Relaxed surfaces of YPd5Si (P4/mmm)

Miller indices refer to the conventional cell with roughly a = 4.0 Å, c = 7.2 Å. A slab's termination, or an adsorbate's site, needn't be the most stable one. Unless it was free, the lattice is the bulk crystal's, which may come from another functional.

A (112) slab (25 Pd, 5 Si and 5 Y atoms), relaxed in r2SCAN:
35
Lattice="5.6696 0 0 0 9.0876 0 0 0 24.619" pbc="T T F"
Pd 1.439 2.961 7.705
Pd 4.23 2.961 7.705
Y 0 5.559 7.794
Pd 2.835 5.565 7.892
Si 0 1.006 7.998
Pd 1.429 8.135 8.117
Pd 4.241 8.135 8.117
Pd 1.432 1.207 9.915
Pd 4.238 1.207 9.915
Pd 0 3.788 10.047
Y 2.835 3.789 10.072
Si 2.835 8.315 10.084
Pd 1.398 6.34 10.293
Pd 4.272 6.34 10.293
Pd 1.42 8.53 12.098
Pd 4.25 8.53 12.098
Y 0 2.013 12.31
Pd 2.835 2.013 12.31
Si 0 6.557 12.31
Pd 1.42 4.584 12.521
Pd 4.25 4.584 12.521
Pd 1.398 6.774 14.326
Pd 4.272 6.774 14.326
Y 2.835 0.238 14.547
Si 2.835 4.8 14.535
Pd 0 0.239 14.572
Pd 1.432 2.819 14.704
Pd 4.238 2.819 14.704
Pd 1.429 4.979 16.502
Pd 4.241 4.979 16.502
Si 0 3.021 16.621
Pd 2.835 7.55 16.727
Y 0 7.555 16.826
Pd 1.439 1.066 16.914
Pd 4.23 1.066 16.914

A (101) slab (20 Pd, 4 Si and 4 Y atoms), relaxed in r2SCAN with the first 11 atoms held:
28
Lattice="4.009 0 0 0 8.1555 0 0 0 28.5721" pbc="T T F"
Si 2.005 0.136 12.194
Y 0 4.214 12.194
Pd 0 1.363 12.887
Pd 2.005 6.079 13.247
Pd 2.005 3.229 13.94
Pd 2.005 0.378 14.632
Pd 0 5.094 14.993
Y 0 2.243 15.685
Si 2.005 6.321 15.685
Pd 0 7.548 16.378
Pd 2.005 4.109 16.738
Pd 2.005 4.284 7.739
Pd 0 0.976 8.118
Y 0 6.245 8.639
Si 2.005 2.125 8.748
Pd 0 3.407 9.422
Pd 2.005 8.032 9.738
Pd 2.005 5.243 10.415
Pd 2.005 2.359 11.165
Pd 0 7.064 11.468
Pd 2.005 1.249 17.423
Pd 2.005 6.564 18.106
Pd 0 3.117 18.48
Y 0 0.262 19.218
Si 2.005 4.324 19.202
Pd 0 5.534 19.835
Pd 2.005 2.101 20.153
Pd 2.005 7.24 20.788

A (111) slab (40 Pd, 8 Si and 8 Y atoms), relaxed in r2SCAN:
56
Lattice="5.6696 0 0 0 15.294 0 0 0 25.8313" pbc="T T F"
Si 0 2.095 7.979
Pd 1.46 0.376 8.481
Pd 4.209 0.376 8.481
Pd 1.422 8.054 8.602
Pd 4.248 8.054 8.602
Y 2.835 5.605 8.915
Y 0 13.124 8.861
Pd 0 5.601 8.993
Pd 2.835 13.182 8.962
Pd 1.444 3.107 9.474
Pd 4.226 3.107 9.474
Pd 1.454 10.703 9.509
Pd 4.215 10.703 9.509
Si 2.835 1.216 10.273
Si 0 8.909 10.326
Pd 1.406 14.628 11.039
Pd 4.264 14.628 11.039
Pd 1.434 7.018 11.118
Pd 4.235 7.018 11.118
Pd 0 12.119 11.547
Y 0 4.525 11.597
Pd 2.835 4.522 11.582
Y 2.835 12.123 11.571
Pd 1.419 1.979 12.1
Pd 4.25 1.979 12.1
Pd 1.422 9.625 12.171
Pd 4.248 9.625 12.171
Si 0 0.143 12.869
Si 2.835 7.795 12.963
Pd 1.415 5.959 13.731
Pd 4.254 5.959 13.731
Pd 1.413 13.607 13.66
Pd 4.256 13.607 13.66
Pd 0 3.416 14.249
Y 2.835 3.413 14.234
Y 0 11.109 14.26
Pd 2.835 11.113 14.285
Pd 1.401 0.92 14.713
Pd 4.269 0.92 14.713
Pd 1.429 8.604 14.792
Pd 4.24 8.604 14.792
Si 2.835 14.323 15.505
Si 0 6.721 15.559
Pd 1.381 12.529 16.322
Pd 4.289 12.529 16.322
Pd 1.391 4.831 16.357
Pd 4.278 4.831 16.357
Pd 2.835 2.337 16.838
Y 0 2.332 16.916
Pd 0 10.05 16.87
Y 2.835 10.108 16.971
Pd 1.413 15.178 17.23
Pd 4.256 15.178 17.23
Pd 1.374 7.562 17.351
Pd 4.295 7.562 17.351
Si 2.835 5.843 17.852

A (100) slab (20 Pd, 4 Si and 4 Y atoms), relaxed in r2SCAN with the first 14 atoms held:
28
Lattice="4.009 0 0 0 7.1022 0 0 0 29.3316" pbc="T T F"
Y 0 0 11.659
Pd 2.005 2.142 11.659
Pd 2.005 4.96 11.659
Pd 2.005 0 13.664
Pd 0 2.142 13.664
Si 2.005 3.551 13.664
Pd 0 4.96 13.664
Y 0 0 15.668
Pd 2.005 2.142 15.668
Pd 2.005 4.96 15.668
Pd 2.005 0 17.673
Pd 0 2.142 17.673
Si 2.005 3.551 17.673
Pd 0 4.96 17.673
Y 0 0 7.646
Pd 2.005 2.142 7.708
Pd 2.005 4.96 7.708
Pd 2.005 0 9.613
Pd 0 2.13 9.634
Pd 0 4.972 9.634
Si 2.005 3.551 9.67
Y 0 0 19.727
Pd 2.005 2.131 19.658
Pd 2.005 4.971 19.658
Si 2.005 3.551 21.618
Pd 2.005 0 21.66
Pd 0 2.163 21.665
Pd 0 4.939 21.665

A (223) slab (45 Pd, 9 Si and 9 Y atoms), relaxed in r2SCAN with the first 21 atoms held:
63
Lattice="5.6696 0 0 2.8348 16.5556 0 0 0 25.7526" pbc="T T F"
Pd 1.417 7.203 11.298
Pd 4.252 7.203 11.298
Y 2.835 4.637 11.414
Pd 5.67 4.637 11.414
Pd 1.417 2.071 11.53
Pd 4.252 2.071 11.53
Si 2.835 0.134 12.022
Pd 4.252 14.753 12.514
Pd 7.087 14.753 12.514
Pd 2.835 12.187 12.63
Y 5.67 12.187 12.63
Pd 4.252 9.621 12.746
Pd 7.087 9.621 12.746
Si 5.67 7.684 13.238
Pd 1.417 5.747 13.73
Pd 4.252 5.747 13.73
Pd 2.835 3.181 13.846
Y 5.67 3.181 13.846
Pd 1.417 0.615 13.962
Pd 4.252 0.615 13.962
Si 2.835 15.234 14.454
Y 5.67 15.075 7.732
Pd 1.432 1.074 7.791
Pd 4.238 1.074 7.791
Pd 2.835 15.139 7.787
Pd 4.232 12.529 7.948
Pd 7.107 12.529 7.948
Si 5.67 10.625 8.487
Y 5.67 6.126 8.919
Pd 4.242 8.703 8.879
Pd 7.098 8.704 8.879
Pd 2.835 6.155 9.019
Pd 1.448 3.593 9.125
Pd 4.222 3.593 9.125
Si 5.67 1.661 9.593
Pd 4.265 16.206 10.102
Pd 7.074 16.206 10.102
Pd 5.67 13.639 10.176
Y 2.835 13.657 10.186
Pd 4.238 11.08 10.361
Pd 7.102 11.08 10.361
Si 2.835 9.141 10.795
Pd 4.24 13.306 14.898
Pd 7.099 13.306 14.898
Y 2.835 10.738 15.07
Pd 5.67 10.752 15.098
Pd 1.402 8.191 15.178
Pd 4.267 8.191 15.178
Si 2.835 6.222 15.657
Pd 5.67 1.687 16.249
Pd 1.442 4.237 16.164
Pd 4.227 4.237 16.164
Y 2.835 1.661 16.347
Pd 4.235 15.687 16.38
Pd 7.105 15.687 16.38
Si 5.67 13.777 16.766
Pd 4.223 11.901 17.326
Pd 7.116 11.901 17.326
Pd 2.835 9.337 17.477
Pd 1.46 6.793 17.557
Pd 4.21 6.793 17.557
Y 5.67 9.365 17.57
Si 5.67 5.015 17.798

A (113) slab (60 Pd, 12 Si and 12 Y atoms), relaxed in r2SCAN:
84
Lattice="5.6696 0 0 0 22.1599 0 0 0 26.2025" pbc="T T F"
Pd 1.49 2.624 7.518
Pd 4.18 2.624 7.518
Pd 1.434 13.315 7.997
Pd 4.235 13.315 7.997
Si 0 1.096 8.347
Pd 2.835 4.823 8.546
Y 0 4.861 8.454
Y 2.835 15.708 8.548
Pd 0 15.692 8.657
Pd 1.444 7.192 9.314
Pd 4.226 7.192 9.314
Pd 1.381 18.077 9.36
Pd 4.289 18.077 9.36
Si 0 9.084 9.629
Pd 1.451 10.969 9.584
Pd 4.219 10.969 9.584
Si 2.835 19.932 9.564
Pd 1.433 21.922 9.63
Pd 4.237 21.922 9.63
Y 2.835 2.383 10.104
Pd 0 2.464 10.311
Y 0 13.447 10.387
Pd 2.835 13.486 10.373
Pd 1.406 4.873 11.028
Pd 4.263 4.873 11.028
Pd 1.433 15.931 11.175
Pd 4.237 15.931 11.175
Si 2.835 6.863 11.272
Si 0 17.888 11.376
Pd 1.433 8.852 11.538
Pd 4.237 8.852 11.538
Pd 1.411 19.86 11.54
Pd 4.259 19.86 11.54
Pd 2.835 0.213 12.097
Y 2.835 11.298 12.121
Y 0 0.182 12.158
Pd 0 11.254 12.159
Pd 1.436 2.674 12.807
Pd 4.233 2.674 12.807
Pd 1.419 13.747 12.947
Pd 4.251 13.747 12.947
Si 0 4.656 13.037
Si 2.835 15.729 13.166
Pd 1.416 6.639 13.255
Pd 4.253 6.639 13.255
Pd 1.399 17.711 13.396
Pd 4.271 17.711 13.396
Pd 2.835 9.131 14.043
Y 2.835 20.204 14.045
Y 0 9.087 14.081
Pd 0 20.172 14.105
Pd 1.424 0.526 14.663
Pd 4.245 0.526 14.663
Pd 1.402 11.533 14.665
Pd 4.268 11.533 14.665
Si 2.835 2.498 14.827
Si 0 13.523 14.931
Pd 1.402 4.454 15.028
Pd 4.268 4.454 15.028
Pd 1.429 15.512 15.175
Pd 4.241 15.512 15.175
Pd 0 6.899 15.83
Y 2.835 6.939 15.816
Pd 2.835 17.922 15.892
Y 0 18.003 16.098
Si 0 0.454 16.639
Pd 1.384 9.417 16.618
Pd 4.286 9.417 16.618
Si 2.835 11.301 16.574
Pd 1.402 20.624 16.572
Pd 4.267 20.624 16.572
Pd 1.454 2.309 16.842
Pd 4.215 2.309 16.842
Pd 1.391 13.194 16.888
Pd 4.279 13.194 16.888
Pd 2.835 4.694 17.545
Y 0 4.678 17.654
Y 2.835 15.525 17.749
Pd 0 15.562 17.656
Si 2.835 19.29 17.856
Pd 1.401 7.071 18.206
Pd 4.269 7.071 18.206
Pd 1.345 17.762 18.685
Pd 4.324 17.762 18.685

A (213) slab (80 Pd, 16 Si and 16 Y atoms), relaxed in r2SCAN:
112
Lattice="9.0876 0 0 3.5372 17.5765 0 0 0 26.7341" pbc="T T F"
Pd 1.628 0.492 7.792
Pd 6.198 7.838 7.871
Pd 7.829 16.665 7.89
Y 5.265 15.357 8.323
Pd 11.809 16.805 8.339
Y 3.474 6.607 8.364
Pd 10.017 7.994 8.372
Si 8.119 6.581 8.536
Si 9.844 15.428 8.495
Pd 6.076 5.172 8.595
Pd 7.878 13.939 8.583
Pd 10.051 5.234 8.97
Pd 11.784 14.043 8.957
Pd 3.504 3.912 9.076
Pd 5.266 12.67 9.081
Pd 7.88 11.259 9.238
Pd 6.138 2.497 9.251
Pd 0.952 2.548 9.628
Pd 2.703 11.354 9.634
Y 3.558 1.164 9.721
Y 5.29 9.945 9.686
Si 8.081 1.147 9.787
Si 9.841 9.932 9.792
Pd 7.842 8.53 9.988
Pd 9.626 17.323 9.965
Pd 2.769 8.611 10.342
Pd 4.537 17.376 10.378
Pd 5.288 7.204 10.464
Pd 7.062 15.971 10.487
Pd 7.872 5.715 10.722
Pd 9.628 14.518 10.699
Pd 2.751 5.879 11.057
Pd 4.507 14.641 11.057
Y 5.294 4.429 11.217
Si 9.853 4.393 11.22
Y 7.057 13.209 11.205
Si 11.6 13.19 11.201
Pd 7.885 2.988 11.382
Pd 9.632 11.779 11.375
Pd 2.744 3.104 11.799
Pd 4.497 11.877 11.779
Pd 5.293 1.684 11.939
Pd 7.042 10.465 11.916
Pd 7.872 0.242 12.076
Pd 9.643 9.031 12.085
Pd 2.748 0.375 12.498
Pd 4.51 9.158 12.481
Si 4.296 16.512 12.643
Si 2.534 7.729 12.659
Y 7.075 7.73 12.673
Y 8.837 16.52 12.665
Pd 9.659 6.279 12.8
Pd 11.412 15.064 12.79
Pd 4.518 6.416 13.223
Pd 6.278 15.201 13.209
Pd 7.079 4.976 13.373
Pd 8.838 13.767 13.361
Pd 9.639 3.542 13.525
Pd 11.399 12.327 13.511
Pd 4.505 3.679 13.944
Pd 6.258 12.464 13.934
Si 2.533 2.231 14.091
Y 7.08 2.222 14.07
Si 4.296 11.014 14.075
Y 8.842 11.012 14.061
Pd 0.544 0.791 14.237
Pd 2.32 9.585 14.254
Pd 6.274 9.711 14.649
Pd 4.508 0.925 14.658
Pd 8.875 8.278 14.818
Pd 10.624 17.058 14.796
Pd 4.086 15.639 14.935
Pd 2.333 6.865 14.955
Pd 6.285 6.963 15.359
Pd 8.032 15.754 15.352
Y 8.86 5.534 15.529
Si 4.318 5.553 15.533
Y 10.624 14.314 15.517
Si 6.064 14.35 15.514
Pd 2.323 4.101 15.677
Pd 4.079 12.864 15.677
Pd 6.289 4.225 16.035
Pd 8.045 13.028 16.012
Pd 8.855 2.772 16.247
Pd 10.629 11.539 16.27
Pd 2.292 1.367 16.356
Pd 4.061 10.132 16.392
Pd 8.075 10.213 16.746
Pd 6.292 1.419 16.769
Si 4.299 0.02 16.947
Si 6.076 8.81 16.942
Y 8.822 0.002 17.013
Y 10.627 8.797 17.048
Pd 4.127 7.389 17.1
Pd 5.878 16.195 17.106
Pd 8.037 7.484 17.496
Pd 9.779 16.246 17.484
Pd 1.564 6.072 17.654
Pd 3.325 14.831 17.658
Pd 4.134 4.7 17.777
Pd 5.866 13.509 17.764
Pd 9.842 13.571 18.139
Si 6.073 3.314 18.239
Pd 8.04 4.803 18.151
Si 7.798 12.161 18.198
Pd 4.108 1.938 18.395
Y 1.564 3.385 18.411
Pd 5.9 10.748 18.362
Y 3.356 12.136 18.37
Pd 8.089 2.077 18.844
Pd 1.664 0.674 18.942
Pd 9.719 10.905 18.863

A (213) slab (40 Pd, 8 Si and 8 Y atoms), relaxed in r2SCAN with the first 21 atoms held:
56
Lattice="8.9644 0 0 -1.7929 8.909 0 0 0 26.598" pbc="T T F"
Y 3.586 4.33 11.223
Si 2.689 8.784 11.223
Pd 4.482 7.12 11.359
Pd 5.379 2.081 11.802
Pd 6.275 4.871 11.938
Pd 7.172 7.661 12.074
Pd 8.068 2.622 12.516
Si 0.896 0.958 12.652
Y 0 5.412 12.652
Pd 0.896 8.202 12.789
Pd 1.793 3.163 13.231
Pd 2.689 5.953 13.367
Pd 3.586 8.743 13.503
Pd 4.482 3.705 13.946
Si 6.275 2.04 14.082
Y 5.379 6.495 14.082
Pd 8.068 0.375 14.218
Pd 7.172 4.246 14.66
Pd -0.896 7.036 14.796
Pd 1.793 0.917 14.932
Pd 0.896 4.787 15.375
Pd 8.156 1.491 7.799
Pd 0.046 4.386 7.893
Y 1.833 2.132 8.33
Pd -0.873 8.264 8.34
Si 0.863 6.611 8.494
Pd 2.702 4.97 8.588
Pd 1.836 8.788 8.967
Pd 4.462 2.663 9.088
Pd 5.319 5.517 9.237
Pd 6.266 0.424 9.635
Y 7.128 3.252 9.73
Si 6.247 7.695 9.78
Pd -0.949 6.018 9.962
Pd -0.004 1.016 10.386
Pd 0.882 3.769 10.495
Pd 1.799 6.579 10.698
Pd 2.679 1.54 11.069
Si 2.667 3.126 15.52
Y 1.794 7.594 15.523
Pd 4.508 1.466 15.674
Pd 3.565 5.328 16.03
Pd 4.515 8.15 16.268
Pd 7.196 1.975 16.382
Pd 6.325 5.902 16.755
Si 8.097 4.214 16.947
Y 7.214 8.676 17.018
Pd 0.903 2.568 17.081
Pd 0.043 6.41 17.494
Pd 2.727 0.335 17.651
Pd 3.534 3.086 17.765
Pd 2.67 6.978 18.148
Si 4.469 5.25 18.211
Y 5.371 0.894 18.371
Pd 6.229 3.656 18.359
Pd 5.317 7.385 18.856

A (211) slab (60 Pd, 12 Si and 12 Y atoms), relaxed in r2SCAN:
84
Lattice="8.9644 0 0 1.7929 14.6499 0 0 0 25.7301" pbc="T T F"
Pd 7.946 0.713 7.855
Pd 6.27 3.123 8.228
Pd 8.947 5.858 8.312
Pd 5.493 13.3 8.274
Pd 3.141 11.937 8.398
Y 1.743 0.796 8.504
Y 7.158 8.111 8.487
Si 4.45 4.495 8.706
Si 9.816 11.938 8.672
Pd 8.949 3.098 8.931
Pd 5.446 10.519 8.86
Pd 2.673 6.041 9.015
Pd 8.083 13.463 9.07
Pd 4.505 1.139 9.323
Pd 9.809 8.367 9.309
Pd 8.085 10.646 9.596
Pd 2.685 3.295 9.705
Pd 5.389 6.345 9.849
Y 3.564 8.665 10.022
Pd 1.777 13.736 10.003
Si 0.899 4.902 10.255
Si 6.303 12.295 10.255
Y 7.136 1.371 10.373
Pd 1.79 10.919 10.594
Pd 5.367 3.646 10.752
Pd 8.013 6.556 10.766
Pd 4.464 13.91 10.776
Pd 6.235 8.854 11.023
Pd 0.916 1.541 11.158
Pd 4.454 11.153 11.422
Pd 8.079 3.862 11.57
Pd 1.797 6.769 11.564
Pd 7.16 14.113 11.675
Y 8.942 9.046 11.909
Y 3.605 1.735 12.014
Si 2.699 12.75 12.019
Si 6.279 5.427 12.065
Pd 7.16 11.348 12.307
Pd 1.819 4.023 12.351
Pd 4.469 7.007 12.414
Pd 9.868 14.352 12.582
Pd 2.706 9.265 12.717
Pd 6.259 2.009 13.013
Pd 9.854 11.573 13.148
Pd 4.495 4.267 13.316
Pd 7.145 7.251 13.379
Pd 3.597 14.576 13.423
Si 2.686 5.847 13.665
Y 5.359 9.54 13.716
Si 8.058 13.174 13.711
Y 8.987 2.228 13.821
Pd 3.597 11.811 14.055
Pd 7.168 4.506 14.166
Pd 9.85 7.413 14.161
Pd 4.51 0.121 14.308
Pd 8.049 9.733 14.572
Pd 2.729 2.421 14.707
Pd 0.951 4.719 14.964
Pd 3.598 7.629 14.978
Pd 6.294 12.014 14.954
Pd 7.174 0.356 15.136
Y 1.828 9.903 15.357
Si 8.066 6.372 15.475
Si 4.454 13.629 15.476
Y 5.401 2.609 15.708
Pd 8.98 12.188 15.727
Pd 3.576 4.93 15.882
Pd 6.279 7.979 16.025
Pd 0.879 0.629 16.134
Pd 8.119 2.908 16.421
Pd 4.46 10.135 16.407
Pd 6.292 5.234 16.715
Pd 2.674 12.462 16.66
Pd 8.979 8.176 16.799
Pd 3.518 0.755 16.87
Si 4.514 6.779 17.024
Si 9.906 13.987 17.058
Y 1.806 3.163 17.243
Y 7.221 10.478 17.226
Pd 7.617 13.987 17.332
Pd 8.982 5.417 17.419
Pd 2.695 8.151 17.502
Pd 5.264 12.625 17.456
Pd 9.983 10.561 17.875

A (001) slab (20 Pd, 4 Si and 4 Y atoms), relaxed in r2SCAN:
28
Lattice="5.6696 0 0 0 5.6696 0 0 0 29.5043" pbc="T T F"
Si 2.835 0 8.426
Pd 1.317 1.518 9.086
Pd 4.353 1.518 9.086
Pd 1.317 4.152 9.086
Pd 4.353 4.152 9.086
Y 0 0 11.198
Pd 2.835 0 11.159
Pd 0 2.835 11.247
Y 2.835 2.835 11.198
Pd 1.423 1.411 13.345
Pd 4.246 1.411 13.345
Pd 1.423 4.258 13.345
Pd 4.246 4.258 13.345
Si 0 2.835 14.727
Si 2.835 0 14.777
Pd 1.411 1.423 16.159
Pd 4.258 1.423 16.159
Pd 1.411 4.246 16.159
Pd 4.258 4.246 16.159
Y 0 0 18.307
Pd 2.835 0 18.258
Pd 0 2.835 18.345
Y 2.835 2.835 18.307
Pd 1.518 1.317 20.419
Pd 4.152 1.317 20.419
Pd 1.518 4.353 20.419
Pd 4.152 4.353 20.419
Si 0 2.835 21.078

A (101) slab (40 Pd, 8 Si and 8 Y atoms), relaxed in r2SCAN:
56
Lattice="4.009 0 0 0 16.3111 0 0 0 29.2648" pbc="T T F"
Pd 2.005 15.523 7.805
Pd 2.005 4.282 8.408
Pd 2.005 12.514 8.44
Pd 0 0.924 8.757
Pd 0 9.138 8.785
Y 0 6.251 9.299
Si 2.005 2.107 9.406
Si 2.005 10.31 9.411
Y 0 14.351 9.379
Pd 0 3.373 10.072
Pd 0 11.53 10.142
Pd 2.005 8.048 10.402
Pd 2.005 16.195 10.488
Pd 2.005 5.249 11.066
Pd 2.005 13.361 11.181
Pd 2.005 2.37 11.836
Pd 2.005 10.501 11.869
Pd 0 7.076 12.127
Pd 0 15.208 12.213
Y 0 4.244 12.846
Si 2.005 0.143 12.889
Si 2.005 8.289 12.877
Y 0 12.357 12.927
Pd 0 1.374 13.563
Pd 0 9.483 13.606
Pd 2.005 6.095 13.91
Pd 2.005 14.228 13.954
Pd 2.005 3.254 14.6
Pd 2.005 11.359 14.665
Pd 2.005 0.385 15.311
Pd 2.005 8.518 15.355
Pd 0 5.13 15.659
Pd 0 13.239 15.701
Y 0 2.257 16.338
Si 2.005 6.324 16.388
Y 0 10.369 16.418
Si 2.005 14.47 16.376
Pd 0 7.537 17.138
Pd 0 15.717 17.052
Pd 2.005 4.112 17.396
Pd 2.005 12.243 17.429
Pd 2.005 1.252 18.084
Pd 2.005 9.364 18.199
Pd 2.005 14.729 18.776
Pd 2.005 6.565 18.863
Pd 0 3.083 19.123
Pd 0 11.24 19.193
Y 0 0.263 19.886
Si 2.005 4.303 19.854
Si 2.005 12.506 19.858
Y 0 8.362 19.966
Pd 0 5.476 20.48
Pd 0 13.689 20.508
Pd 2.005 2.099 20.825
Pd 2.005 10.331 20.857
Pd 2.005 15.401 21.46

A (111) slab (20 Pd, 4 Si and 4 Y atoms), relaxed in r2SCAN with the first 11 atoms held:
28
Lattice="5.6696 0 0 2.8348 7.647 0 0 0 25.0372" pbc="T T F"
Y 2.835 5.545 10.805
Pd 5.67 5.545 10.805
Pd 1.417 3.03 11.328
Pd 4.252 3.03 11.328
Si 2.835 1.196 12.122
Pd 4.252 7.009 12.916
Pd 7.087 7.009 12.916
Pd 2.835 4.494 13.438
Y 5.67 4.494 13.438
Pd 1.417 1.98 13.96
Pd 4.252 1.98 13.96
Pd 1.434 1.479 7.796
Pd 4.236 1.479 7.796
Y 5.67 6.597 8.132
Pd 2.835 6.677 8.193
Pd 4.224 4.16 8.718
Pd 7.115 4.16 8.718
Si 5.67 2.319 9.487
Pd 1.429 0.412 10.304
Pd 4.241 0.412 10.304
Si 5.67 0.12 14.745
Pd 4.23 5.913 15.553
Pd 7.109 5.913 15.553
Pd 5.67 3.451 16.048
Y 2.835 3.443 16.143
Pd 1.371 0.969 16.546
Pd 4.299 0.969 16.546
Si 5.67 6.898 17.072
